Relaxed crystal structures

MnRuO4 (Cmmm), relaxed in r2SCAN:
{"group": "Cmmm", "cell": {"a": 6.412, "b": 6.32, "c": 2.936}, "sites": [["Mn", "2a", 0, 0, 0], ["Ru", "2c", 0.5, 0, 0.5], ["O", "4g", 0.2954, 0, 0], ["O", "4j", 0, 0.1919, 0.5]]}
